Relaxed crystal structures

Nd2ReC2 (Pnma), relaxed in r2SCAN:
{"group": "Pnma", "cell": {"a": 6.698, "b": 5.362, "c": 10.21}, "sites": [["Nd", "4c", 0.0271, 0.25, 0.2125], ["Nd", "4c", 0.1881, 0.25, 0.5504], ["Re", "4c", 0.23, 0.25, 0.8568], ["C", "4c", 0.311, 0.25, 0.0351], ["C", "4c", 0.4656, 0.25, 0.7419]]}

NdB2C2 (P4/mbm), relaxed in r2SCAN:
{"group": "P4/mbm", "cell": {"a": 5.378, "c": 3.834}, "sites": [["Nd", "2a", 0, 0, 0], ["B", "4h", 0.362, 0.862, 0.5], ["C", "4h", 0.1608, 0.6608, 0.5]]}

NdCoC2 (Amm2), relaxed in r2SCAN:
{"group": "Amm2", "cell": {"a": 3.813, "b": 4.502, "c": 6.051}, "sites": [["Nd", "2a", 0, 0, 0], ["Co", "2b", 0.5, 0, 0.6134], ["C", "4e", 0.5, 0.1526, 0.3066]]}

NdB2C (R-3m), relaxed in r2SCAN:
{"group": "R-3m", "cell": {"a": 6.671, "c": 11.521}, "sites": [["Nd", "3a", 0, 0, 0], ["Nd", "6c", 0, 0, 0.3097], ["B", "18g", 0.277, 0, 0.5], ["C", "9d", 0.5, 0, 0.5]]}

NdB2C (Pbam), relaxed in r2SCAN:
{"group": "Pbam", "cell": {"a": 6.902, "b": 6.806, "c": 4.014}, "sites": [["Nd", "4g", 0.3067, 0.8154, 0], ["B", "4h", 0.0962, 0.5974, 0.5], ["B", "4h", 0.0324, 0.8494, 0.5], ["C", "4h", 0.1766, 0.0429, 0.5]]}

Nd2B5C3 (Amm2), relaxed in r2SCAN:
{"group": "Amm2", "cell": {"a": 3.807, "b": 7.72, "c": 7.813}, "sites": [["Nd", "4d", 0, 0.2461, 0.258], ["B", "2b", 0.5, 0, 0.17], ["B", "2b", 0.5, 0, 0.378], ["B", "2b", 0.5, 0, 0.6485], ["B", "4e", 0.5, 0.1427, 0.005], ["C", "2b", 0.5, 0, 0.847], ["C", "4e", 0.5, 0.3415, 0.01]]}

Nd2B3C2 (Cmmm), relaxed in r2SCAN:
{"group": "Cmmm", "cell": {"a": 3.522, "b": 13.719, "c": 3.874}, "sites": [["Nd", "4i", 0, 0.3667, 0], ["B", "2d", 0, 0, 0.5], ["B", "4j", 0, 0.2158, 0.5], ["C", "4j", 0, 0.1047, 0.5]]}

NdCoC2 (Cc), relaxed in r2SCAN:
{"group": "Cc", "cell": {"a": 5.351, "b": 5.357, "c": 7.358, "beta": 101.85}, "sites": [["Nd", "4a", 0, 0.0731, 0], ["Co", "4a", 0.057, 0.4289, 0.6946], ["C", "4a", 0.3295, 0.1801, 0.773], ["C", "4a", 0.483, 0.0758, 0.9267]]}

NdB2C (Pmma), relaxed in r2SCAN:
{"group": "Pmma", "cell": {"a": 6.244, "b": 3.785, "c": 4.161}, "sites": [["Nd", "2e", 0.25, 0, 0.7064], ["B", "4j", 0.0974, 0.5, 0.1753], ["C", "2d", 0, 0.5, 0.5]]}

NdB2C (P42/mbc), relaxed in r2SCAN:
{"group": "P4_2/mbc", "cell": {"a": 6.863, "c": 8.029}, "sites": [["Nd", "8g", 0.31, 0.81, 0.25], ["B", "8h", 0.097, 0.5972, 0], ["B", "8h", 0.0348, 0.8507, 0], ["C", "8h", 0.177, 0.0412, 0]]}
